Relaxed point defects in TaW3 (Cmcm)

Each is one defect in a periodic cell, named by the atoms that it adds and removes. Nearby atoms may have rearranged, and its site needn't be the most stable one. Unless it was free, the lattice is the bulk crystal's, which may come from another functional.

One Ta vacancy (Ta11W36), relaxed in r2SCAN:
47
Lattice="0 0 9.5773 -9.0381 0 3.1924 0 -9.0591 3.1924" pbc="T T T"
W -0.004 -5.665 2.419
W -2.23 -3.392 2.397
W -4.518 -1.105 2.395
W -2.216 -5.688 3.992
Ta -4.515 -3.377 3.991
W -0.001 -3.433 3.985
W -6.742 -1.132 3.992
W -2.268 -1.129 3.982
Ta -9.035 -1.09 5.536
W -6.785 -7.932 5.62
W -2.252 -7.926 5.552
Ta -4.52 -5.7 5.587
W -6.808 -3.394 5.588
W -2.236 -3.397 5.587
Ta 0 -1.162 5.589
W -4.512 -1.106 5.59
W -4.524 -7.958 7.179
Ta 0 -7.89 7.184
W -6.822 -5.689 7.183
W -2.235 -5.674 7.172
Ta -4.523 -3.378 7.183
W 0 -3.426 7.179
W -6.771 -1.128 7.171
W -2.268 -1.125 7.198
W -6.791 -7.928 8.742
W -2.281 -7.926 8.78
W -9.035 -5.665 8.754
Ta -4.52 -5.696 8.779
W 0 -5.634 8.78
W -6.803 -3.396 8.779
W -2.232 -3.395 8.778
W -4.526 -1.105 8.778
Ta -0.002 -1.085 8.834
W -4.519 -7.956 10.375
Ta 0 -7.89 10.374
W -6.808 -5.673 10.361
W -2.228 -5.668 10.386
Ta -4.519 -3.372 10.375
W -6.769 -1.124 10.388
W -2.294 -1.13 10.374
W -6.757 -7.926 11.971
W -2.249 -7.931 12.007
Ta -4.517 -5.694 11.971
W -6.807 -3.395 11.971
W -4.514 -7.954 13.57
W -6.806 -5.669 13.575
W -9.037 -3.406 13.573

One W vacancy (Ta12W35), relaxed in r2SCAN:
47
Lattice="0 0 9.5773 -9.0381 0 3.1924 0 -9.0591 3.1924" pbc="T T T"
W -0.002 -5.608 2.406
W -2.215 -3.389 2.417
Ta -0.002 -1.228 2.436
W -4.528 -1.101 2.393
Ta 0.001 -7.892 3.995
W -2.218 -5.644 3.988
Ta -4.511 -3.367 3.995
W -6.768 -1.139 3.998
W -2.301 -1.132 3.99
W -6.759 -7.924 5.586
W -2.275 -7.925 5.585
Ta -4.518 -5.679 5.586
W -6.83 -3.391 5.614
W -2.209 -3.386 5.561
W -4.519 -1.102 5.588
W -4.524 -7.948 7.182
Ta -0.002 -7.923 7.176
W -2.234 -5.661 7.176
W -6.821 -5.644 7.182
Ta -4.528 -3.371 7.18
W 0.001 -3.435 7.189
W -6.739 -1.134 7.187
W -2.271 -1.143 7.174
Ta -9.037 -1.222 8.738
W -6.764 -7.927 8.778
W -2.276 -7.922 8.78
Ta -4.52 -5.685 8.779
W -9.035 -5.601 8.765
W 0 -5.641 8.776
W -6.821 -3.387 8.757
W -2.244 -3.396 8.777
Ta 0.001 -1.155 8.779
W -4.509 -1.102 8.783
W -4.519 -7.953 10.376
Ta 0 -7.901 10.381
W -6.809 -5.663 10.367
W -2.231 -5.658 10.386
Ta -4.519 -3.371 10.375
W 0 -3.436 10.367
W -6.767 -1.141 10.366
W -2.269 -1.139 10.384
W -6.761 -7.923 11.975
W -2.278 -7.926 11.97
Ta -4.519 -5.684 11.972
W -6.794 -3.395 11.972
W -4.513 -7.946 13.567
W -6.802 -5.656 13.577
